Relaxed point defects in CdGa4P4S (R3m)

Each is one defect in a periodic cell, named by the atoms that it adds and removes. Nearby atoms may have rearranged, and its site needn't be the most stable one. Unless it was free, the lattice is the bulk crystal's, which may come from another functional.

Ga in place of one P atom (Cd7Ga29P27S7, charge -1, atomic moments summing to 0.6 μB), relaxed in r2SCAN:
70
Lattice="-7.77 -6.729 0 1.9425 -10.0935 0 0 -2.243 16.1515" pbc="T T T"
Cd -1.981 -10.137 0.025
Cd -5.838 -10.024 0.029
Cd -3.819 -6.753 0.017
Cd 0.014 -6.747 -0.001
P -5.834 -16.819 2.499
P -3.888 -13.453 2.503
P -5.836 -10.084 2.52
P -1.957 -10.094 2.518
P -3.885 -6.727 2.509
P -0.007 -6.739 2.499
P -1.944 -3.361 2.481
Ga -5.823 -14.582 3.272
Ga -3.888 -11.221 3.28
Ga 0.001 -11.22 3.264
Ga -1.944 -7.85 3.275
Ga -5.825 -7.847 3.275
Ga -3.875 -4.482 3.259
Ga -0.003 -4.501 3.253
P -5.834 -14.579 5.639
P -3.896 -11.214 5.647
P -0.01 -11.214 5.632
P -5.836 -7.848 5.637
P -1.956 -7.845 5.636
P -3.882 -4.48 5.626
P -0.005 -4.497 5.619
Ga -3.87 -15.698 6.398
Ga -5.828 -12.344 6.412
Ga -1.942 -12.34 6.41
Ga -3.888 -8.972 6.409
Ga -0.011 -8.969 6.4
Ga -1.939 -5.606 6.412
Ga -0.001 -2.264 6.387
P -3.883 -15.709 8.743
P -0.011 -8.975 8.744
P -0.007 -2.26 8.729
P -5.832 -12.34 8.781
P -1.949 -12.342 8.78
P -3.895 -8.972 8.775
P -1.942 -5.608 8.781
Ga -5.831 -16.847 9.529
Ga -3.886 -13.487 9.542
Ga -5.837 -10.093 9.549
Ga -1.937 -10.094 9.537
Ga -3.885 -6.73 9.548
Ga 0.008 -6.75 9.548
Ga -1.93 -3.36 9.546
Ga -5.793 -16.843 11.891
P -3.895 -13.5 11.92
P -0.006 -13.406 11.923
P -5.821 -10.091 11.922
P -2.001 -10.095 11.91
P -3.832 -6.737 11.919
P 0.009 -6.699 11.924
Ga -1.925 -14.59 12.638
Ga -3.917 -11.253 12.642
Ga -1.911 -7.849 12.64
Ga -0.008 -4.446 12.643
Ga -0.051 -11.139 12.701
Ga -5.791 -7.818 12.691
Ga -5.863 -14.579 12.752
S -1.947 -14.595 14.947
S -1.912 -7.85 14.949
S -3.882 -11.225 14.951
S -0.051 -11.24 15.016
S -5.757 -7.887 15.023
S -0.007 -4.46 14.952
S -5.82 -14.52 15.052
Cd -5.818 -19.037 16.142
Cd -3.882 -15.73 16.149
Cd -1.937 -5.608 16.128

Ga in place of one Cd atom (Cd6Ga29P28S7, charge +1), relaxed in r2SCAN:
70
Lattice="-7.77 -6.729 0 1.9425 -10.0935 0 0 -2.243 16.1515" pbc="T T T"
Cd -3.918 -13.44 0.021
Cd -5.791 -10.08 0.017
Cd -1.953 -10.131 0.022
Cd -3.876 -6.731 0.027
Cd -0.003 -6.721 0.022
Cd -1.957 -3.369 0.026
P -5.837 -16.819 2.289
P -3.886 -13.454 2.509
P -5.839 -10.102 2.506
P -1.958 -10.088 2.509
P -3.886 -6.721 2.51
P -0.018 -6.728 2.508
P -1.945 -3.371 2.511
Ga -5.829 -14.581 3.218
Ga -0.001 -11.217 3.218
Ga -5.825 -7.856 3.214
Ga -3.887 -11.219 3.282
Ga -1.943 -7.854 3.285
Ga -3.883 -4.488 3.281
Ga 0 -4.493 3.286
P -5.834 -14.597 5.604
P -3.89 -11.213 5.645
P 0.011 -11.2 5.606
P -5.851 -7.841 5.601
P -3.891 -4.483 5.647
P -1.949 -7.848 5.652
P -0.006 -4.488 5.653
Ga -3.886 -15.706 6.397
Ga -5.824 -12.353 6.391
Ga -1.928 -12.331 6.392
Ga -3.894 -8.969 6.394
Ga 0.005 -8.972 6.405
Ga -1.944 -5.61 6.419
Ga 0.003 -2.243 6.397
P -3.892 -15.704 8.776
P -5.831 -12.343 8.772
P -1.935 -12.33 8.774
P -3.887 -8.972 8.78
P 0.001 -8.963 8.788
P -1.955 -5.608 8.798
P -0.001 -2.243 8.777
Ga -5.824 -16.829 9.541
Ga -3.875 -13.461 9.527
Ga -5.82 -10.102 9.53
Ga -1.926 -10.097 9.547
Ga -1.936 -3.365 9.543
Ga -3.895 -6.739 9.555
Ga 0.003 -6.72 9.554
P -5.83 -16.817 11.929
P -3.885 -13.454 11.909
P -5.826 -10.098 11.922
P -1.925 -10.094 11.943
P -0.004 -6.708 11.949
P -1.948 -3.365 11.933
P -3.905 -6.742 11.95
Ga -5.82 -14.571 12.663
Ga -1.948 -14.589 12.664
Ga -3.868 -11.221 12.661
Ga 0.03 -11.231 12.677
Ga -5.849 -7.872 12.677
Ga -1.937 -7.852 12.672
Ga 0.006 -4.46 12.682
S -5.849 -14.555 14.965
S -1.96 -14.607 14.964
S -3.854 -11.202 14.963
S -1.945 -7.847 14.974
S 0.111 -11.289 15.053
S -5.954 -7.919 15.052
S 0.001 -4.345 15.056
Ga -0.003 -2.241 16.039

S in place of one P atom (Cd16Ga64P63S17, charge +1), relaxed in r2SCAN:
160
Lattice="-15.54 0 0 -7.77 -13.458 0 -7.77 4.486 16.1515" pbc="T T T"
P -21.366 -10.104 2.486
P -17.48 -10.094 2.496
P -13.604 -10.09 2.497
P -9.729 -10.099 2.486
P -19.431 -6.726 2.494
P -15.547 -6.737 2.497
P -11.658 -6.729 2.493
P -7.772 -6.728 2.495
P -17.47 -3.366 2.486
P -13.615 -3.371 2.486
P -9.717 -3.366 2.493
P -5.829 -3.361 2.494
S -15.538 0 2.506
P -11.658 0.017 2.486
P -7.775 0 2.493
P -3.887 0.014 2.485
Ga -19.418 -11.204 3.276
Ga -15.542 -11.218 3.267
Ga -11.672 -11.208 3.277
Ga -23.32 -11.122 3.298
Ga -17.494 -7.851 3.266
Ga -21.374 -7.845 3.264
Ga -13.6 -7.848 3.267
Ga -9.712 -7.842 3.265
Ga -19.434 -4.483 3.263
Ga -15.544 -4.504 3.276
Ga -11.652 -4.487 3.264
Ga -7.772 -4.484 3.261
Ga -17.567 -1.165 3.299
Ga -13.512 -1.171 3.299
Ga -9.712 -1.129 3.263
Ga -5.837 -1.124 3.266
P -23.31 -11.227 5.645
P -19.418 -11.212 5.641
P -15.539 -11.215 5.637
P -11.661 -11.211 5.642
P -17.481 -7.851 5.636
P -13.595 -7.852 5.637
P -21.367 -7.848 5.632
P -9.711 -7.848 5.632
P -19.423 -4.488 5.631
P -15.538 -4.494 5.641
P -11.653 -4.487 5.632
P -7.769 -4.486 5.631
P -17.47 -1.116 5.647
P -13.607 -1.115 5.645
P -9.712 -1.122 5.631
P -5.827 -1.123 5.634
Ga -23.309 -8.961 6.396
Ga -19.424 -8.965 6.401
Ga -15.539 -8.972 6.399
Ga -11.653 -8.966 6.403
Ga -21.369 -5.605 6.4
Ga -17.485 -5.612 6.403
Ga -13.591 -5.612 6.404
Ga -9.71 -5.605 6.4
Ga -15.538 -2.261 6.411
Ga -19.432 -2.25 6.395
Ga -11.646 -2.248 6.397
Ga -7.771 -2.245 6.398
Ga -17.497 1.13 6.41
Ga -13.583 1.131 6.41
Ga -9.706 1.119 6.404
Ga -5.832 1.118 6.402
P -23.308 -8.973 8.763
P -19.42 -8.972 8.77
P -15.539 -8.972 8.769
P -11.657 -8.973 8.772
P -21.365 -5.608 8.771
P -17.479 -5.611 8.772
P -13.598 -5.611 8.772
P -9.714 -5.609 8.771
P -19.423 -2.243 8.763
P -15.539 -2.245 8.774
P -11.653 -2.244 8.764
P -7.769 -2.24 8.769
P -17.482 1.121 8.774
P -13.595 1.122 8.773
P -9.71 1.125 8.773
P -5.828 1.124 8.771
Ga -25.252 -10.09 9.531
Ga -21.365 -10.09 9.531
Ga -17.479 -10.091 9.54
Ga -13.6 -10.092 9.54
Ga -23.31 -6.728 9.532
Ga -19.423 -6.73 9.537
Ga -15.539 -6.733 9.54
Ga -11.656 -6.731 9.538
Ga -21.368 -3.364 9.532
Ga -17.485 -3.367 9.532
Ga -13.593 -3.367 9.532
Ga -9.71 -3.366 9.531
Ga -19.428 -0.001 9.531
Ga -15.539 -0.001 9.535
Ga -11.651 -0.002 9.532
Ga -7.769 0.002 9.537
P -25.25 -10.092 11.903
P -21.366 -10.092 11.903
P -17.482 -10.093 11.919
P -13.596 -10.093 11.918
P -23.309 -6.727 11.905
P -19.423 -6.727 11.913
P -15.538 -6.727 11.919
P -11.653 -6.727 11.914
P -21.367 -3.362 11.905
P -17.482 -3.362 11.904
P -13.597 -3.362 11.903
P -9.711 -3.364 11.904
P -19.423 0.001 11.903
P -15.539 0.002 11.905
P -11.655 0 11.904
P -7.769 0 11.913
Ga -25.25 -7.85 12.652
Ga -21.369 -7.85 12.651
Ga -17.481 -7.849 12.658
Ga -13.596 -7.85 12.657
Ga -23.309 -4.484 12.652
Ga -19.425 -4.481 12.651
Ga -15.54 -4.48 12.652
Ga -11.655 -4.481 12.651
Ga -21.365 -1.12 12.652
Ga -17.482 -1.119 12.652
Ga -13.598 -1.12 12.653
Ga -9.715 -1.122 12.651
Ga -19.42 2.243 12.652
Ga -15.538 2.245 12.652
Ga -11.659 2.241 12.652
Ga -7.769 2.244 12.657
S -21.373 -7.844 14.949
S -27.188 -4.482 14.95
S -23.31 -4.485 14.95
S -19.433 -4.482 14.95
S -25.25 -1.128 14.95
S -17.484 -1.121 14.95
S -13.597 -1.122 14.95
S -15.539 2.246 14.95
S -29.125 -7.842 14.974
S -25.247 -7.843 14.95
S -17.495 -7.842 14.975
S -15.541 -4.479 14.952
S -21.37 -1.128 14.95
S -23.309 2.23 14.975
S -19.42 2.243 14.951
S -11.659 2.24 14.952
Cd -15.54 -8.971 16.072
Cd -25.249 -5.603 16.148
Cd -21.373 -5.605 16.148
Cd -17.489 -5.58 16.137
Cd -13.595 -5.58 16.137
Cd -23.311 -2.249 16.148
Cd -19.425 -2.242 16.145
Cd -15.541 -2.235 16.145
Cd -11.657 -2.241 16.145
Cd -21.347 1.105 16.136
Cd -17.476 1.118 16.144
Cd -13.605 1.117 16.145
Cd -9.732 1.105 16.137
Cd -19.4 4.479 16.136
Cd -15.541 4.485 16.144
Cd -11.681 4.476 16.136

P in place of one Ga atom (Cd16Ga63P65S16, charge +2), relaxed in r2SCAN:
160
Lattice="-15.54 0 0 -7.77 -13.458 0 -7.77 4.486 16.1515" pbc="T T T"
Cd -19.428 -13.451 0.002
Cd -11.662 -13.454 0.005
Cd -21.365 -10.09 0.002
Cd -17.479 -10.088 0.002
Cd -13.606 -10.091 0.002
Cd -9.719 -10.094 0.005
Cd -15.539 -6.734 0.003
Cd -7.77 -6.674 0.008
Cd -17.48 -3.366 0.005
Cd -13.602 -3.368 0.006
Cd -9.672 -3.388 0.007
Cd -5.873 -3.39 0.006
Cd -0.004 0.002 0.009
P -21.38 -10.074 2.508
P -17.482 -10.09 2.505
P -13.607 -10.088 2.505
P -9.708 -10.077 2.51
P -19.406 -6.74 2.499
P -15.541 -6.731 2.505
P -11.674 -6.74 2.498
P -17.508 -3.364 2.509
P -13.58 -3.367 2.511
P -15.547 0.001 2.515
P -11.653 -0.017 2.507
P -7.779 0.025 2.5
P -3.905 -0.019 2.511
P -7.773 -6.606 2.572
P -9.609 -3.423 2.571
P -5.935 -3.426 2.57
Ga -23.314 -11.211 3.283
Ga -19.415 -11.207 3.281
Ga -15.544 -11.193 3.291
Ga -11.674 -11.208 3.28
Ga -17.464 -7.86 3.29
Ga -13.615 -7.858 3.29
Ga -21.312 -7.843 3.315
Ga -9.77 -7.845 3.317
Ga -19.406 -4.539 3.316
Ga -15.544 -4.498 3.28
Ga -11.676 -4.538 3.316
P -7.771 -4.487 3.301
Ga -17.492 -1.123 3.283
Ga -13.603 -1.124 3.282
Ga -9.687 -1.074 3.315
Ga -5.871 -1.078 3.315
P -7.771 -4.485 5.544
P -19.425 -11.212 5.649
P -11.654 -11.216 5.649
P -15.543 -4.486 5.649
P -13.606 -1.116 5.65
P -23.31 -11.224 5.65
P -15.54 -11.206 5.659
P -21.365 -7.868 5.663
P -17.475 -7.854 5.658
P -13.602 -7.852 5.659
P -9.714 -7.867 5.665
P -19.411 -4.479 5.664
P -11.672 -4.477 5.664
P -17.476 -1.119 5.651
P -9.728 -1.108 5.663
P -5.814 -1.11 5.663
Ga -23.309 -8.994 6.428
Ga -19.407 -8.98 6.426
Ga -15.537 -8.971 6.439
Ga -11.671 -8.983 6.425
Ga -21.324 -5.634 6.389
Ga -17.468 -5.618 6.425
Ga -13.616 -5.616 6.425
Ga -9.758 -5.632 6.39
Ga -19.408 -2.232 6.429
Ga -15.539 -2.247 6.422
Ga -11.674 -2.231 6.428
Ga -7.771 -2.19 6.388
Ga -17.484 1.121 6.423
Ga -13.593 1.123 6.423
Ga -9.713 1.144 6.425
Ga -5.827 1.143 6.425
P -23.31 -8.981 8.792
P -19.421 -8.973 8.79
P -15.54 -8.97 8.809
P -11.659 -8.971 8.789
P -21.382 -5.598 8.755
P -17.482 -5.607 8.788
P -13.602 -5.609 8.789
P -9.698 -5.598 8.756
P -7.771 -2.26 8.754
P -19.416 -2.237 8.793
P -15.54 -2.24 8.79
P -11.665 -2.236 8.792
P -17.481 1.121 8.79
P -13.599 1.122 8.79
P -9.713 1.127 8.789
P -5.83 1.127 8.789
Ga -23.31 -6.735 9.537
Ga -19.429 -6.727 9.535
Ga -11.653 -6.725 9.536
Ga -21.362 -3.36 9.537
Ga -9.719 -3.36 9.538
Ga -7.772 -0.004 9.535
Ga -25.259 -10.097 9.554
Ga -21.361 -10.097 9.556
Ga -17.484 -10.093 9.569
Ga -13.597 -10.092 9.569
Ga -15.543 -6.724 9.568
Ga -17.476 -3.366 9.556
Ga -13.605 -3.367 9.556
Ga -19.426 0.009 9.555
Ga -15.54 0.001 9.557
Ga -11.656 0.009 9.557
P -25.253 -10.091 11.929
P -21.364 -10.094 11.93
P -17.486 -10.095 11.942
P -13.592 -10.093 11.942
P -23.31 -6.725 11.907
P -19.429 -6.725 11.909
P -15.542 -6.72 11.941
P -11.652 -6.725 11.91
P -21.369 -3.364 11.907
P -17.481 -3.364 11.93
P -13.598 -3.364 11.93
P -9.71 -3.365 11.908
P -19.425 0.004 11.929
P -15.539 0.002 11.935
P -11.653 0.003 11.931
P -7.769 -0.002 11.91
Ga -25.251 -7.844 12.657
Ga -21.369 -7.846 12.657
Ga -17.487 -7.847 12.668
Ga -13.595 -7.845 12.668
Ga -23.309 -4.484 12.658
Ga -19.429 -4.485 12.657
Ga -15.539 -4.476 12.691
Ga -11.65 -4.484 12.658
Ga -21.369 -1.123 12.658
Ga -17.484 -1.121 12.662
Ga -13.594 -1.121 12.662
Ga -9.708 -1.124 12.658
Ga -19.417 2.241 12.691
Ga -15.539 2.248 12.663
Ga -11.66 2.239 12.691
Ga -7.768 2.24 12.669
S -29.139 -7.845 14.97
S -25.261 -7.841 14.957
S -21.365 -7.845 14.957
S -17.489 -7.848 14.97
S -27.194 -4.49 14.958
S -23.311 -4.484 14.955
S -19.428 -4.493 14.957
S -15.542 -4.448 15.003
S -25.243 -1.117 14.958
S -21.374 -1.117 14.958
S -17.499 -1.128 14.975
S -13.58 -1.13 14.975
S -23.31 2.243 14.97
S -19.397 2.228 15.003
S -11.685 2.227 15.003
S -15.541 2.264 14.976
Cd -23.315 -8.939 16.146
Cd -27.166 -2.255 16.145
Cd -19.452 -2.26 16.144
